Relaxed structures from a DFT study of an O vacancy near the interface of monoclinic HfO2(001) on amorphous SiO2

They can include metastable forms and reference structures, such as a clean host or a free molecule. Learned potentials proposed many of the starting structures, and made any amorphous part.

A reaction's end (HHf50O177Si39, charge +1), relaxed in r2SCAN:
267
Lattice="11.4649 0 0 0.1224 11.5557 0 0 0 26.6217" pbc="T T T"
H 4.159 1.39 0.032
O 0.568 4.12 0.035
O 10.577 1.783 0.056
O 2.869 8.763 0.068
O 7.937 8.796 0.118
O 3.429 11.541 0.084
O 1.208 6.817 0.223
O 6.307 4.17 0.291
O 9.7 5.314 0.535
O 0.566 9.374 0.511
O 7.372 0.315 0.639
O 5.433 7.049 0.758
Hf 3.512 6.863 0.938
Hf 5.664 11.281 0.854
Hf 9.996 9.023 0.951
Hf 0.741 2.298 1.209
Hf 7.913 4.496 1.256
Hf 9.122 0.762 1.359
Hf 4.946 3.403 1.539
Hf 2.409 10.18 1.538
Hf 0.169 5.637 1.573
O 3.658 4.947 1.713
Hf 6.871 7.905 1.685
O 1.226 0.387 1.775
O 8.38 2.679 1.809
O 10.657 7.38 2
O 5.993 9.688 1.966
O 5.524 1.517 2.366
O 10.153 10.695 2.365
O 0.936 3.822 2.532
O 7.797 6.156 2.474
O 3.323 8.412 2.543
O 10.804 1.762 2.727
O 8.645 8.665 2.731
O 4 11 2.668
O 1.739 6.305 2.803
O 6.392 4.04 2.855
O 3.503 2.854 3.12
O 10.347 5.133 3.215
O 8.159 0.537 3.259
O 1.3 9.788 3.262
O 5.915 7.561 3.508
Hf 0.228 0.043 3.653
Hf 7.212 2.263 3.718
Hf 2.625 4.642 3.708
Hf 9.538 6.992 3.729
Hf 4.88 9.343 3.763
Hf 4.004 1.089 4.007
Hf 1.809 7.972 4.126
Hf 8.7 10.292 4.105
Hf 10.886 3.376 4.157
Hf 6.359 5.707 4.236
O 1.982 0.785 4.389
O 8.896 3.039 4.517
O 4.359 5.349 4.477
O 6.689 10.014 4.482
O 11.274 7.577 4.556
O 5.894 1.32 5.023
O 10.578 10.573 5.029
O 1.341 3.654 5.084
O 8.262 5.95 5.135
O 3.684 8.252 5.15
O 11.196 1.485 5.327
O 4.394 10.742 5.314
O 6.647 3.786 5.404
O 2.096 6.092 5.403
O 8.995 8.403 5.383
O 3.629 2.098 5.849
O 1.399 8.996 5.907
O 8.306 11.326 5.914
O 10.53 4.4 5.954
O 5.983 6.603 6.072
Hf 1.631 1.746 6.285
Hf 6.308 10.966 6.305
Hf 8.515 4.064 6.378
Hf 3.946 6.359 6.395
Hf 10.891 8.629 6.356
Hf 9.934 0.428 6.715
Hf 5.348 2.763 6.729
Hf 0.802 5.075 6.799
Hf 7.74 7.361 6.818
Hf 3.14 9.667 6.751
O 2.187 11.467 7.038
O 9.009 2.248 7.139
O 6.752 9.135 7.109
O 4.405 4.546 7.151
O 11.352 6.87 7.237
O 10.913 10.286 7.632
O 6.236 1.057 7.652
O 1.681 3.357 7.698
O 8.607 5.657 7.783
O 4.031 7.961 7.763
O 0.131 1.295 7.943
O 4.808 10.525 7.923
O 7.047 3.629 8.008
O 2.473 5.921 8.04
O 9.383 8.198 8.039
O 8.851 0.084 8.511
O 4.287 2.428 8.524
O 2.031 9.306 8.498
O 11.183 4.714 8.621
O 6.698 7.041 8.693
Hf 7.939 1.877 8.92
Hf 1.114 11.123 8.884
Hf 3.347 4.215 8.99
Hf 5.691 8.812 8.956
Hf 10.255 6.52 9.091
Hf 4.725 0.603 9.293
Hf 0.184 2.898 9.38
Hf 9.402 9.839 9.369
Hf 7.124 5.212 9.462
Hf 2.516 7.565 9.47
O 2.731 0.251 9.671
O 7.415 9.54 9.731
O 9.663 2.438 9.874
O 5.117 4.887 9.87
O 0.556 7.102 9.928
O 11.284 10.14 10.198
O 6.613 0.846 10.252
O 2.048 3.18 10.299
O 8.995 5.382 10.412
O 4.455 7.738 10.394
O 0.485 0.998 10.545
O 7.361 3.295 10.548
O 5.157 10.237 10.514
O 2.853 5.608 10.644
O 9.716 7.923 10.731
O 4.338 1.627 11.068
O 2.133 8.844 11.11
O 8.989 10.964 11.136
O 11.277 3.868 11.266
Hf 2.334 1.214 11.54
O 6.735 6.112 11.521
Hf 9.239 3.622 11.612
Hf 4.726 5.917 11.649
Hf 7.081 10.463 11.616
Hf 0.133 8.249 11.726
Hf 6.152 2.197 11.807
Hf 10.774 11.544 11.838
Hf 3.879 9.47 11.912
Hf 1.571 4.598 12.052
Hf 8.429 7.026 12.397
O 7.548 8.76 12.374
O 3.048 11.146 12.355
O 5.026 3.856 12.495
O 1.483 6.878 12.578
O 11.017 9.837 12.704
O 9.658 1.662 12.803
O 2.557 2.894 12.849
O 7.233 0.669 12.882
O 4.026 7.712 13.009
O 0.722 0.661 13.144
O 7.625 3.074 13.061
O 9.375 4.936 13.104
O 5.476 10.507 13.092
O 10.498 7.073 13.189
O 3.305 5.395 13.284
O 4.79 1.591 13.609
Si 4.014 3.101 13.554
Si 2.733 6.888 13.606
Si 8.269 1.706 13.662
O 0.494 4.787 13.675
Si 10.603 5.585 13.965
Si 5.043 0.042 14.253
O 1.611 9.824 14.266
O 8.065 6.916 14.362
Si 0.851 11.296 14.469
O 10.799 11.042 15.035
O 3.899 3.524 15.062
O 2.305 7.407 15.08
O 3.939 11.023 15.092
O 8.219 1.676 15.283
O 6.155 0.247 15.391
Si 1.604 8.801 15.543
O 8.952 9.128 15.484
O 10.405 5.389 15.561
O 1.54 0.419 15.717
Si 8.22 7.686 15.757
O 11.513 8.651 15.937
Si 10.335 9.787 15.97
Si 6.9 1.39 16.242
Si 2.912 11.121 16.323
O 6.009 2.746 16.429
O 6.761 7.885 16.403
Si 4.615 3.59 16.497
O 2.434 9.601 16.696
O 4.782 5.165 16.796
O 9.041 6.948 16.974
Si 10.246 5.88 17.097
O 3.536 2.974 17.515
O 10.176 10.335 17.463
O 3.428 0.323 17.585
O 0.162 6.57 17.585
O 7.206 0.786 17.707
O 4.57 7.707 17.672
Si 6.08 8.321 17.786
O 6.293 9.911 17.888
Si 4.199 6.147 17.953
O 2.621 5.97 18.157
O 9.967 4.737 18.258
Si 3.075 1.701 18.377
O 1.494 1.72 18.675
Si 7.022 11.091 18.722
Si 1.198 6.356 18.801
Si 10.044 10.58 19.039
O 6.68 7.684 19.171
O 4.98 5.669 19.287
O 10.738 0.361 19.412
O 8.455 10.686 19.377
O 3.965 1.757 19.709
Si 10.671 4.385 19.712
O 1.34 7.701 19.665
Si 0.366 1.472 19.817
O 0.619 5.182 19.753
O 10.731 9.358 19.856
O 5.951 11.42 19.884
O 10.98 2.827 19.956
Si 6.161 6.442 20.064
O 7.383 5.447 20.365
O 1.784 10.135 20.415
Si 0.699 8.92 20.479
Si 4.799 0.797 20.695
O 9.766 4.808 20.999
O 1.165 1.016 21.176
O 5.503 6.854 21.502
Si 2.171 11.243 21.546
O 3.778 11.539 21.538
O 5.785 1.717 21.578
Si 8.297 4.996 21.617
O 5.123 4.216 21.98
O 0.468 8.518 22.04
O 7.656 3.608 22.241
Si 6.143 3.029 22.416
Si 4.997 5.733 22.552
O 8.266 6.17 22.769
O 1.695 10.606 22.972
O 3.501 5.958 23.058
Si 0.675 9.394 23.385
O 5.946 5.767 23.873
O 10.702 9.91 23.916
O 5.837 2.543 23.959
Si 7.324 6.562 24.047
O 9.825 0.785 24.337
O 1.575 4.931 24.308
O 6.988 8.115 24.314
O 11.415 2.876 24.417
Si 3.1 5.367 24.512
O 8.15 10.358 24.494
O 3.302 1.489 24.56
O 1.26 8.469 24.585
O 10.56 5.344 24.73
Si 4.496 2.551 24.824
Si 9.663 10.793 24.763
O 3.911 4.016 24.931
Si 0.308 4.327 25.034
Si 11.051 1.474 25.102
O 0.898 0.492 25.204
Si 7.188 9.36 25.337
O 8.09 6.035 25.393
O 3.426 6.39 25.663
Si 9.666 6.198 25.755
O 5.873 10.136 25.846
Si 2.308 1.085 25.854
O 10.166 7.694 25.978
Si 1.369 8.3 26.175
O 4.883 2.047 26.432
O 9.865 10.77 26.392

A reaction's end (HHf50O177Si39, charge +1), relaxed in HSE06:
267
Lattice="11.4649 0 0 0.1224 11.5557 0 0 0 26.6217" pbc="T T T"
O 0.571 4.04 0.032
O 3.364 11.321 0.027
O 10.48 1.809 0.078
H 2.495 2.137 0.147
O 2.845 8.653 0.093
O 7.923 8.822 0.106
O 1.148 6.751 0.193
O 6.347 4.178 0.3
O 9.703 5.314 0.5
O 0.571 9.339 0.507
O 7.358 0.321 0.616
Hf 5.605 11.403 0.749
O 5.424 7.035 0.771
Hf 3.519 6.798 0.952
Hf 9.989 9.022 0.966
Hf 0.661 2.229 1.249
Hf 7.921 4.503 1.288
Hf 9.062 0.758 1.379
Hf 4.968 3.316 1.473
Hf 2.389 10.101 1.544
Hf 0.149 5.606 1.575
O 3.67 4.878 1.704
Hf 6.828 7.972 1.673
O 1.235 0.382 1.753
O 8.371 2.676 1.841
O 5.906 9.731 1.908
O 10.649 7.363 2.002
O 5.549 1.501 2.418
O 10.139 10.699 2.376
O 0.898 3.78 2.524
O 7.775 6.184 2.469
O 3.292 8.395 2.56
O 10.802 1.753 2.727
O 8.631 8.67 2.717
O 3.932 11.012 2.668
O 6.386 4.029 2.848
O 1.747 6.263 2.78
O 3.486 2.808 3.076
O 10.315 5.115 3.196
O 8.149 0.537 3.273
O 1.263 9.764 3.258
O 5.895 7.583 3.494
Hf 0.221 0.012 3.66
Hf 7.191 2.268 3.733
Hf 2.645 4.595 3.671
Hf 9.516 6.985 3.716
Hf 4.862 9.362 3.735
Hf 3.991 1.074 4.009
Hf 1.797 7.936 4.136
Hf 8.682 10.29 4.109
Hf 10.872 3.377 4.176
Hf 6.343 5.712 4.206
O 1.96 0.776 4.392
O 8.89 3.031 4.533
O 4.346 5.343 4.463
O 6.674 10.023 4.468
O 11.258 7.554 4.558
O 5.878 1.32 5.049
O 10.565 10.572 5.033
O 1.33 3.654 5.075
O 8.241 5.947 5.123
O 3.668 8.258 5.146
O 11.184 1.48 5.322
O 4.386 10.74 5.306
O 6.638 3.783 5.396
O 2.092 6.091 5.393
O 8.987 8.397 5.369
O 3.611 2.108 5.834
O 10.521 4.409 5.945
O 1.386 8.988 5.896
O 8.297 11.315 5.915
O 5.971 6.603 6.047
Hf 1.621 1.745 6.277
Hf 10.881 8.624 6.348
Hf 6.297 10.969 6.297
Hf 8.502 4.064 6.371
Hf 3.942 6.361 6.378
Hf 9.922 0.43 6.72
Hf 5.336 2.763 6.726
Hf 3.128 9.665 6.742
Hf 0.799 5.08 6.793
Hf 7.723 7.36 6.808
O 2.174 11.464 7.032
O 8.999 2.248 7.142
O 4.396 4.547 7.145
O 6.739 9.133 7.101
O 11.345 6.869 7.237
O 10.899 10.283 7.629
O 6.222 1.055 7.658
O 1.667 3.359 7.692
O 8.589 5.661 7.772
O 4.016 7.961 7.754
O 0.125 1.291 7.937
O 4.801 10.522 7.912
O 7.04 3.625 7.999
O 2.467 5.917 8.028
O 9.375 8.194 8.028
O 8.844 0.084 8.509
O 4.273 2.425 8.511
O 2.023 9.306 8.489
O 11.174 4.712 8.606
O 6.683 7.039 8.674
Hf 7.928 1.874 8.915
Hf 5.683 8.81 8.943
Hf 1.107 11.12 8.875
Hf 3.34 4.212 8.978
Hf 10.248 6.515 9.079
Hf 4.715 0.601 9.288
Hf 0.171 2.898 9.375
Hf 9.392 9.834 9.366
Hf 7.114 5.211 9.454
Hf 2.503 7.561 9.46
O 2.721 0.258 9.662
O 7.404 9.54 9.727
O 9.654 2.437 9.871
O 5.109 4.886 9.865
O 0.546 7.098 9.924
O 11.272 10.147 10.19
O 6.599 0.851 10.253
O 2.033 3.189 10.294
O 8.983 5.375 10.392
O 4.442 7.744 10.381
O 0.482 0.999 10.543
O 7.355 3.294 10.537
O 5.15 10.236 10.505
O 2.85 5.609 10.633
O 9.712 7.917 10.724
O 4.329 1.637 11.053
O 2.125 8.833 11.099
O 8.984 10.956 11.132
O 11.267 3.872 11.249
Hf 2.334 1.218 11.528
O 6.729 6.12 11.508
Hf 9.232 3.624 11.598
Hf 4.72 5.922 11.635
Hf 7.075 10.464 11.607
Hf 0.126 8.245 11.717
Hf 6.14 2.205 11.802
Hf 10.771 11.539 11.833
Hf 3.869 9.469 11.898
Hf 1.562 4.601 12.039
O 3.031 11.142 12.33
Hf 8.417 7.034 12.407
O 7.533 8.764 12.372
O 5.022 3.866 12.494
O 1.474 6.869 12.574
O 11.026 9.835 12.695
O 9.645 1.653 12.796
O 2.555 2.899 12.842
O 7.217 0.674 12.875
O 7.626 3.071 13.045
O 4.016 7.702 12.987
O 9.355 4.948 13.088
O 5.46 10.516 13.082
O 0.706 0.652 13.151
O 10.489 7.071 13.183
O 3.295 5.389 13.274
Si 4.006 3.118 13.549
O 4.789 1.608 13.589
Si 2.727 6.883 13.594
Si 8.259 1.704 13.652
O 0.474 4.779 13.652
Si 10.589 5.581 13.949
Si 5.037 0.061 14.235
O 1.61 9.826 14.267
O 8.062 6.929 14.372
Si 0.834 11.284 14.471
O 10.788 11.015 15.044
O 3.903 3.516 15.064
O 2.314 7.413 15.064
O 3.92 11.08 15.074
O 8.206 1.677 15.271
O 6.144 0.255 15.379
O 10.408 5.374 15.545
Si 1.625 8.806 15.54
O 8.975 9.095 15.549
O 1.509 0.405 15.728
Si 8.224 7.661 15.784
O 11.547 8.654 15.967
Si 10.357 9.772 16.004
Si 6.895 1.387 16.237
Si 2.905 11.134 16.312
O 6.01 2.744 16.434
O 6.771 7.871 16.435
Si 4.616 3.584 16.5
O 2.473 9.601 16.677
O 4.773 5.158 16.798
O 9.025 6.881 16.984
Si 10.248 5.837 17.087
O 3.55 2.964 17.527
O 10.22 10.335 17.492
O 3.414 0.325 17.583
O 0.147 6.55 17.581
O 7.198 0.769 17.696
O 4.575 7.697 17.683
Si 6.084 8.304 17.813
O 6.308 9.89 17.923
Si 4.19 6.141 17.953
O 2.61 5.984 18.145
O 9.998 4.68 18.237
Si 3.091 1.695 18.393
O 1.516 1.723 18.713
Si 7.033 11.088 18.731
Si 1.188 6.357 18.792
Si 10.063 10.594 19.062
O 6.662 7.657 19.199
O 4.952 5.65 19.288
O 10.755 0.373 19.435
O 8.473 10.704 19.38
O 3.989 1.735 19.719
Si 10.687 4.373 19.705
O 0.624 5.184 19.75
O 1.32 7.706 19.651
Si 0.387 1.472 19.848
O 10.741 9.383 19.901
O 5.972 11.418 19.899
O 11.011 2.829 19.997
Si 6.134 6.407 20.072
O 7.351 5.4 20.351
Si 0.709 8.917 20.494
O 1.806 10.118 20.457
Si 4.82 0.787 20.717
O 9.761 4.823 20.961
O 1.179 1 21.205
O 5.475 6.805 21.511
O 5.804 1.689 21.615
Si 8.297 4.984 21.59
Si 2.189 11.234 21.576
O 3.792 11.53 21.557
O 5.18 4.17 22.034
O 0.501 8.503 22.053
O 7.707 3.586 22.232
Si 6.207 2.989 22.454
Si 5.023 5.686 22.584
O 8.261 6.185 22.71
O 1.704 10.615 23.02
O 3.531 5.845 23.117
Si 0.707 9.364 23.399
O 5.982 5.79 23.887
O 10.745 9.875 23.948
O 5.98 2.5 24.003
Si 7.358 6.594 24.007
O 9.928 0.736 24.324
O 1.673 4.698 24.325
O 7.017 8.143 24.289
O 11.233 2.951 24.407
O 3.477 1.424 24.535
O 8.196 10.369 24.483
Si 3.17 5.212 24.562
O 1.292 8.439 24.591
O 10.701 5.472 24.743
Si 9.709 10.768 24.78
Si 4.698 2.459 24.959
O 4.028 3.906 25.024
Si 0.322 4.329 25.044
Si 11.004 1.564 25.143
O 8.157 6.058 25.319
Si 7.201 9.393 25.316
O 0.993 0.836 25.444
Si 9.704 6.233 25.744
O 3.399 6.263 25.707
Si 2.582 0.94 25.784
O 5.893 10.194 25.787
O 10.163 7.735 25.99
Si 1.347 8.236 26.18
O 9.889 10.767 26.404
O 4.98 1.918 26.489

A reaction's end (HHf50O177Si39, charge +1), relaxed in HSE06:
267
Lattice="11.4649 0 0 0.1224 11.5557 0 0 0 26.6217" pbc="T T T"
O 0.549 4.113 0.01
O 2.874 8.613 0.042
O 10.549 1.8 0.061
O 7.931 8.83 0.104
O 3.367 11.349 0.13
O 1.153 6.757 0.185
O 6.321 4.189 0.315
O 9.697 5.335 0.516
O 0.611 9.34 0.499
O 7.395 0.325 0.638
Hf 5.619 11.43 0.699
O 5.445 7.029 0.774
Hf 3.542 6.767 0.932
Hf 9.997 9.041 0.952
Hf 0.726 2.385 1.14
Hf 7.901 4.522 1.286
Hf 9.111 0.789 1.374
Hf 4.949 3.292 1.471
Hf 2.451 9.996 1.503
Hf 0.142 5.656 1.581
O 3.669 4.871 1.72
Hf 6.822 8.005 1.677
O 1.357 0.419 1.833
O 8.401 2.701 1.836
O 5.856 9.751 1.895
O 10.656 7.4 2.017
H 2.234 0.683 2.155
O 5.556 1.5 2.446
O 10.192 10.719 2.367
O 0.909 3.844 2.505
O 7.773 6.205 2.475
O 3.321 8.384 2.535
O 10.89 1.737 2.714
O 8.632 8.702 2.709
O 3.874 11.028 2.738
O 1.754 6.291 2.785
O 6.388 4.032 2.851
O 3.47 2.789 3.095
O 10.32 5.136 3.21
O 1.276 9.765 3.237
O 8.195 0.559 3.28
O 5.904 7.607 3.504
Hf 0.199 0.01 3.717
Hf 7.204 2.279 3.73
Hf 2.647 4.607 3.671
Hf 9.509 7.001 3.721
Hf 4.863 9.381 3.748
Hf 4.031 1.08 4.063
Hf 10.881 3.372 4.147
Hf 1.785 7.954 4.135
Hf 8.677 10.305 4.111
Hf 6.346 5.721 4.204
O 1.966 0.778 4.402
O 8.905 3.037 4.529
O 4.351 5.351 4.463
O 6.674 10.053 4.462
O 11.256 7.562 4.569
O 5.907 1.335 5.074
O 1.332 3.643 5.061
O 8.245 5.954 5.126
O 3.659 8.274 5.139
O 10.561 10.564 5.05
O 11.181 1.471 5.334
O 4.405 10.751 5.338
O 6.651 3.794 5.399
O 2.094 6.086 5.394
O 8.982 8.403 5.37
O 3.624 2.109 5.862
O 10.533 4.398 5.941
O 1.381 8.999 5.903
O 8.303 11.312 5.927
O 5.971 6.611 6.046
Hf 1.624 1.75 6.283
Hf 6.308 10.973 6.32
Hf 8.518 4.067 6.369
Hf 3.942 6.363 6.379
Hf 10.877 8.624 6.359
Hf 9.92 0.433 6.74
Hf 5.356 2.776 6.744
Hf 0.799 5.079 6.79
Hf 7.723 7.359 6.811
Hf 3.128 9.669 6.75
O 2.175 11.468 7.04
O 8.998 2.249 7.149
O 6.741 9.133 7.104
O 4.402 4.555 7.15
O 11.347 6.867 7.24
O 10.899 10.284 7.641
O 6.228 1.056 7.674
O 1.672 3.363 7.691
O 8.594 5.661 7.773
O 4.019 7.965 7.752
O 0.128 1.295 7.945
O 4.805 10.523 7.928
O 7.043 3.627 8.005
O 2.47 5.921 8.031
O 9.377 8.195 8.031
O 8.845 0.086 8.523
O 4.286 2.435 8.525
O 2.027 9.309 8.496
O 11.176 4.712 8.607
O 6.685 7.039 8.676
Hf 7.929 1.878 8.927
Hf 1.109 11.123 8.884
Hf 3.343 4.217 8.983
Hf 5.684 8.812 8.95
Hf 10.25 6.513 9.082
Hf 4.717 0.605 9.299
Hf 0.174 2.901 9.382
Hf 9.395 9.831 9.377
Hf 7.116 5.214 9.46
Hf 2.505 7.562 9.464
O 2.723 0.263 9.667
O 7.406 9.541 9.731
O 9.657 2.439 9.877
O 5.111 4.89 9.87
O 0.548 7.098 9.927
O 11.276 10.148 10.198
O 6.603 0.852 10.264
O 2.037 3.192 10.297
O 8.986 5.376 10.395
O 4.444 7.745 10.384
O 0.483 1.001 10.55
O 7.357 3.296 10.543
O 5.153 10.237 10.514
O 2.853 5.611 10.637
O 9.715 7.92 10.726
O 4.331 1.636 11.063
O 2.127 8.831 11.104
O 8.987 10.953 11.14
O 11.269 3.874 11.254
Hf 2.334 1.219 11.537
O 6.731 6.12 11.512
Hf 9.235 3.623 11.604
Hf 4.722 5.922 11.642
Hf 7.077 10.465 11.615
Hf 0.13 8.244 11.723
Hf 6.142 2.205 11.812
Hf 10.774 11.538 11.841
Hf 3.871 9.47 11.905
Hf 1.564 4.603 12.046
O 3.032 11.141 12.333
Hf 8.419 7.034 12.413
O 7.534 8.762 12.377
O 5.024 3.867 12.498
O 1.476 6.867 12.578
O 11.028 9.833 12.7
O 9.648 1.655 12.799
O 2.557 2.901 12.847
O 7.221 0.674 12.882
O 4.018 7.701 12.992
O 7.629 3.07 13.052
O 9.356 4.949 13.09
O 5.462 10.517 13.087
O 0.71 0.652 13.155
O 10.491 7.07 13.188
O 3.297 5.389 13.279
O 4.792 1.609 13.595
Si 4.009 3.119 13.554
Si 2.729 6.883 13.6
Si 8.263 1.703 13.658
O 0.475 4.779 13.658
Si 10.589 5.579 13.955
Si 5.038 0.061 14.242
O 1.611 9.824 14.271
O 8.064 6.924 14.375
Si 0.836 11.283 14.476
O 10.787 11.016 15.039
O 3.908 3.52 15.067
O 2.313 7.412 15.068
O 3.919 11.08 15.075
O 8.211 1.674 15.277
O 6.147 0.254 15.382
O 10.4 5.365 15.549
Si 1.624 8.805 15.546
O 8.975 9.093 15.541
O 1.51 0.402 15.734
Si 8.227 7.659 15.786
O 11.545 8.658 15.973
Si 10.353 9.774 16.002
Si 6.899 1.384 16.242
Si 2.907 11.133 16.317
O 6.015 2.741 16.436
O 6.773 7.86 16.436
Si 4.622 3.583 16.504
O 2.477 9.599 16.681
O 4.782 5.157 16.802
O 9.036 6.887 16.986
Si 10.251 5.833 17.091
O 3.551 2.963 17.525
O 10.205 10.345 17.484
O 3.42 0.325 17.583
O 0.161 6.533 17.571
O 7.202 0.764 17.698
O 4.581 7.69 17.694
Si 6.092 8.293 17.818
O 6.321 9.879 17.923
Si 4.197 6.133 17.962
O 9.992 4.686 18.248
O 2.618 5.968 18.155
Si 3.093 1.695 18.392
O 1.518 1.722 18.704
Si 7.036 11.081 18.732
Si 1.194 6.349 18.792
Si 10.062 10.595 19.057
O 6.676 7.642 19.2
O 4.964 5.638 19.293
O 10.755 0.373 19.429
O 8.474 10.703 19.385
O 1.327 7.707 19.634
O 3.992 1.737 19.716
Si 10.684 4.372 19.715
Si 0.391 1.47 19.843
O 0.617 5.189 19.758
O 10.744 9.378 19.88
O 5.967 11.409 19.89
O 11.015 2.827 19.991
Si 6.147 6.394 20.077
O 7.359 5.385 20.364
O 1.808 10.12 20.432
Si 0.713 8.917 20.476
Si 4.822 0.783 20.711
O 9.76 4.802 20.979
O 1.185 0.997 21.195
O 5.487 6.799 21.513
O 3.796 11.524 21.546
O 5.815 1.684 21.598
Si 8.295 4.965 21.609
Si 2.193 11.228 21.563
O 5.179 4.163 22.034
O 0.494 8.496 22.032
O 7.697 3.575 22.261
Si 6.192 2.973 22.466
Si 5.026 5.679 22.582
O 8.264 6.17 22.727
O 1.709 10.592 22.989
O 3.533 5.847 23.106
Si 0.706 9.362 23.376
O 5.977 5.784 23.892
O 10.744 9.874 23.927
O 5.929 2.462 23.998
Si 7.352 6.585 24.015
O 9.908 0.748 24.319
O 1.649 4.755 24.301
O 7.017 8.138 24.288
O 11.303 2.911 24.411
Si 3.167 5.199 24.544
O 8.206 10.362 24.472
O 1.282 8.422 24.564
O 3.419 1.401 24.651
O 10.647 5.438 24.722
Si 9.717 10.774 24.761
Si 4.647 2.423 24.965
O 4.015 3.895 25.001
Si 0.309 4.331 25.004
Si 11.067 1.498 25.115
O 8.14 6.066 25.342
Si 7.214 9.39 25.304
O 0.978 0.661 25.356
O 3.413 6.236 25.702
Si 9.694 6.23 25.745
O 5.91 10.202 25.771
Si 2.489 1.081 25.986
O 10.177 7.727 25.994
Si 1.355 8.227 26.147
O 9.906 10.764 26.389
O 5.028 1.919 26.499
